Relaxed surfaces of OsHf7O16 (P1)

Miller indices refer to the conventional cell with roughly a = 7.1 Å, b = 7.2 Å, c = 7.2 Å, alpha = 58.9°, beta = 60.9°, gamma = 60.6°. A slab's termination, or an adsorbate's site, needn't be the most stable one. Unless it was free, the lattice is the bulk crystal's, which may come from another functional.

A (100) slab (14 Hf, 32 O and 2 Os atoms), relaxed in r2SCAN with the first 21 atoms held:
48
Lattice="7.1097 0 0 3.5329 6.2937 0 0 0 25.9286" pbc="T T F"
O 4.543 3.792 10.835
Os 4.257 1.634 11.249
Hf 2.679 4.745 11.365
Hf 6.108 5.107 11.429
Hf 7.969 1.894 11.543
O 7.808 4.006 11.541
O 4.242 6.132 12.066
O 2.769 2.7 12.225
O 5.961 2.018 12.32
O 3.825 0.182 12.542
O 5.588 4.49 13.387
O 9.537 5.007 13.46
O 8.031 1.88 13.755
Hf 4.304 5.991 14.191
Hf 6.173 2.767 14.278
Hf 2.525 3.105 14.436
O 4.232 1.994 14.546
Hf 7.979 6.179 14.507
O 7.774 4.143 15.082
O 6.293 0.713 15.163
O 2.46 0.064 15.251
O 1.888 2.136 7.438
O 6.017 2.823 7.565
O 7.984 5.872 7.69
O 4.206 5.893 8.134
Hf 7.903 3.586 8.269
Hf 2.678 0.536 8.397
Hf 6.02 0.817 8.512
Hf 4.548 3.876 8.735
O 4.195 1.849 8.981
O 2.497 4.065 9.322
O 6.313 4.784 9.297
O 7.331 2.115 9.609
O 5.6 0.181 10.38
O 2.415 0.785 10.433
O 3.788 4.459 15.501
O 2.029 2.465 16.342
O 5.917 3.022 16.347
O 8.037 6.139 16.672
Hf 2.658 0.661 17.239
Os 7.763 3.849 17.171
Hf 6.025 1.172 17.258
Hf 4.233 4.137 17.428
O 0.638 0.051 17.511
O 6.17 4.954 17.947
O 4.196 2.005 18.017
O 9.424 4.432 18.017
O 7.348 2.503 18.321

A (100) slab (14 Hf, 32 O and 2 Os atoms), relaxed in r2SCAN with the first 21 atoms held:
48
Lattice="7.1097 0 0 3.5329 6.2937 0 0 0 25.9227" pbc="T T F"
O 8.031 1.88 10.779
Hf 4.304 5.991 11.215
Hf 6.173 2.767 11.302
Hf 2.525 3.105 11.461
Hf 7.979 6.179 11.532
O 4.232 1.994 11.57
O 7.774 4.143 12.106
O 6.293 0.713 12.187
O 2.46 0.064 12.275
O 3.768 4.447 12.536
O 1.968 2.47 13.387
O 5.98 3.064 13.43
O 8.053 6.09 13.746
Os 7.768 3.932 14.16
Hf 2.656 0.749 14.276
Hf 6.085 1.111 14.34
O 0.676 0.01 14.452
Hf 4.369 4.192 14.454
O 4.219 2.136 14.977
O 6.279 4.997 15.136
O 9.472 4.315 15.231
O 5.414 0.151 7.554
O 2.406 0.736 7.59
O 4.374 4.148 7.553
O 7.766 3.886 8.08
Os 4.242 1.446 8.399
Hf 9.755 4.825 8.379
Hf 5.967 5.058 8.396
Hf 8.082 1.882 8.664
O 4.158 6.18 9.136
O 2.803 2.735 9.241
O 6.003 2.076 9.267
O 3.636 0.037 9.641
O 5.512 4.438 10.336
O 9.475 4.991 10.428
O 7.369 2.522 15.389
O 5.641 0.502 16.244
O 2.348 0.998 16.279
O 4.41 4.205 16.624
Hf 9.69 5.025 17.214
Hf 4.285 1.968 17.27
Hf 6.018 5.539 17.332
Hf 7.855 2.189 17.428
O 7.724 4.345 17.381
O 0.624 0.062 18.025
O 2.579 2.996 18.005
O 6.007 2.47 18.11
O 3.733 0.419 18.356

A (111) slab (14 Hf, 32 O and 2 Os atoms), relaxed in r2SCAN with the first 21 atoms held:
48
Lattice="7.1097 0 0 3.5104 6.3193 0 0 0 25.9838" pbc="T T F"
O 6.345 5.627 10.902
Hf 2.592 1.515 11.329
Hf 4.436 4.699 11.405
Os 7.834 4.33 11.54
Hf 6.239 1.244 11.587
O 9.538 5.467 11.572
O 6.046 3.335 12.083
O 0.987 0.434 12.223
O 4.298 1.213 12.403
O 2.034 3.079 12.621
O 7.401 5.006 13.363
O 4.286 4.438 13.51
O 6.359 1.322 13.822
Hf 6.152 3.472 14.234
Hf 0.837 0.047 14.415
Hf 4.513 0.41 14.354
O 2.527 1.168 14.458
Hf 2.723 3.281 14.547
O 9.581 5.328 15.065
O 4.587 2.441 15.242
O 7.852 3.176 15.3
O 7.265 1.031 7.537
O 4.268 0.342 7.614
O 2.705 3.501 7.734
O 6.031 3.548 8.177
Hf 9.688 5.897 8.387
Hf 4.283 2.345 8.503
Hf 8.048 2.623 8.489
Hf 6.374 5.554 8.803
O 2.505 1.273 9.178
O 8.143 4.672 9.329
O 4.305 5.409 9.358
O 5.557 1.059 9.665
O 3.845 3.006 10.39
O 7.796 2.388 10.488
O 5.629 5.04 15.507
O 7.415 0.733 16.302
O 4.196 0.156 16.373
O 2.844 3.318 16.734
Hf 8.065 2.466 17.237
Os 4.369 1.922 17.277
Hf 9.687 5.538 17.294
O 5.998 3.063 17.395
Hf 6.118 5.289 17.457
O 2.552 1.115 17.889
O 7.98 4.45 18.007
O 4.288 5.192 18.212
O 5.477 0.844 18.356

A (010) slab (28 Hf, 64 O and 4 Os atoms), relaxed in r2SCAN with the first 38 atoms held:
96
Lattice="7.2391 0 0 0.3127 12.4309 0 0 0 26.7089" pbc="T T F"
Os 4.722 5.769 11.428
Os 1.258 11.985 11.428
O 2.863 0.42 11.575
Hf 1.237 5.712 11.622
O 6.639 6.635 11.575
Hf 5.013 11.928 11.622
Hf 2.587 2.501 11.713
Hf 6.363 8.716 11.713
Hf 6.336 2.459 11.811
Hf 2.872 8.674 11.811
O 0.885 3.7 12.209
O 4.661 9.915 12.209
O 6.45 0.368 12.54
O 2.986 6.584 12.54
O 4.396 2.697 12.634
O 0.933 8.912 12.634
O 5.23 5.291 13.354
O 1.767 11.506 13.354
O 2.034 2.042 13.71
O 5.81 8.257 13.71
O 0.804 5.705 13.783
O 4.579 11.92 13.783
O 6.528 2.484 13.929
O 3.065 8.699 13.929
Hf 0.957 3.686 14.449
Hf 4.733 9.902 14.449
Hf 4.683 3.614 14.507
O 2.897 4.568 14.546
Hf 1.22 9.83 14.507
O 6.673 10.784 14.546
Hf 6.08 0.45 14.635
Hf 2.617 6.666 14.635
Hf 2.553 0.352 14.7
Hf 6.329 6.567 14.7
O 4.329 1.592 15.17
O 0.866 7.807 15.17
O 6.372 4.488 15.454
O 2.909 10.703 15.454
O 5.452 9.568 7.653
O 2.326 6.158 7.817
O 2.726 0.392 7.929
O 0.161 3.075 8.029
O 6.676 6.598 8.039
O 1.086 9.769 7.964
O 6.14 0.423 8.056
O 4.623 3.393 8.181
Hf 4.445 1.38 8.625
Hf 1.304 7.718 8.569
Hf 0.99 1.408 8.689
Hf 5.116 7.878 8.707
O 3.207 8.713 8.676
Hf 6.399 4.65 8.798
Hf 2.798 10.739 8.803
Hf 6.595 10.76 8.772
Hf 2.938 4.601 8.924
O 4.549 5.813 9.287
O 1.138 11.882 9.351
O 2.603 2.502 9.472
O 4.657 11.389 9.574
O 0.964 4.963 9.72
O 6.7 8.68 9.659
O 5.097 1.376 10.5
O 1.752 7.45 10.492
O 0.629 1.579 10.727
O 5.852 4.202 10.764
O 4.552 7.778 10.849
O 2.388 10.403 10.794
O 3.099 4.549 11.039
O 6.777 10.818 10.987
O 0.613 0.657 15.583
O 4.411 6.845 15.57
O 1.487 3.128 16.297
O 5.23 9.387 16.323
O 1.985 6.018 16.572
O 5.774 12.394 16.648
O 4.306 3.574 16.698
O 2.745 0.406 16.781
O 6.587 6.645 16.902
O 0.766 9.668 16.902
Os 4.36 1.572 17.196
Os 1.174 7.713 17.286
Hf 0.933 1.425 17.485
Hf 6.132 4.545 17.533
O 6.285 2.356 17.649
Hf 4.746 7.616 17.582
O 2.959 8.669 17.635
Hf 2.612 10.798 17.551
Hf 2.508 4.353 17.674
Hf 6.105 10.517 17.754
O 4.448 5.599 18.246
O 1.015 11.943 18.239
O 2.803 2.325 18.334
O 0.671 4.396 18.457
O 4.304 11.056 18.473
O 5.828 8.801 18.712
O 1.162 7.252 18.942

A (001) slab (14 Hf, 32 O and 2 Os atoms), relaxed in r2SCAN with the first 21 atoms held:
48
Lattice="7.1152 0 0 3.546 6.2863 0 0 0 25.9883" pbc="T T F"
O 4.55 2.696 10.725
O 7.837 2.056 10.833
O 9.843 4.903 10.947
Hf 2.598 2.848 11.493
O 2.73 0.731 11.563
Hf 8.005 5.96 11.58
Hf 4.315 6.278 11.701
Hf 6.251 3.073 11.817
O 6.046 0.921 12.249
O 8.11 4.021 12.574
O 4.98 4.585 12.599
O 3.307 2.601 13.389
O 0.943 0.674 13.715
O 4.24 0.021 13.758
O 6.341 2.928 13.97
Hf 6.089 0.874 14.47
O 9.783 5.004 14.521
Hf 4.459 3.942 14.559
Os 7.897 4.372 14.608
Hf 2.646 1.11 14.721
O 6.079 5.182 15.157
O 7.013 0.255 7.549
O 8.014 4.531 7.855
O 2.955 0.788 8.11
O 4.337 3.936 8.065
Hf 6.202 4.777 8.605
Hf 0.905 1.523 8.689
O 6.238 2.608 8.704
Hf 9.758 5.102 8.668
Os 4.276 2.04 8.837
O 2.497 2.888 9.28
O 4.989 0.325 9.664
O 4.637 6.035 9.687
O 6.785 4.592 10.512
O 4.559 2.031 15.563
O 8.549 2.617 15.582
O 6.776 0.69 16.393
O 4.264 4.288 16.714
O 8.078 4.943 16.71
O 2.77 0.903 16.848
Hf 6.045 5.153 17.262
Hf 8.105 2.02 17.469
Hf 4.346 2.21 17.593
Hf 9.791 5.479 17.695
O 6.323 3.126 17.906
O 2.6 3.12 18.312
O 4.57 6.278 18.406
O 5.06 0.587 18.536
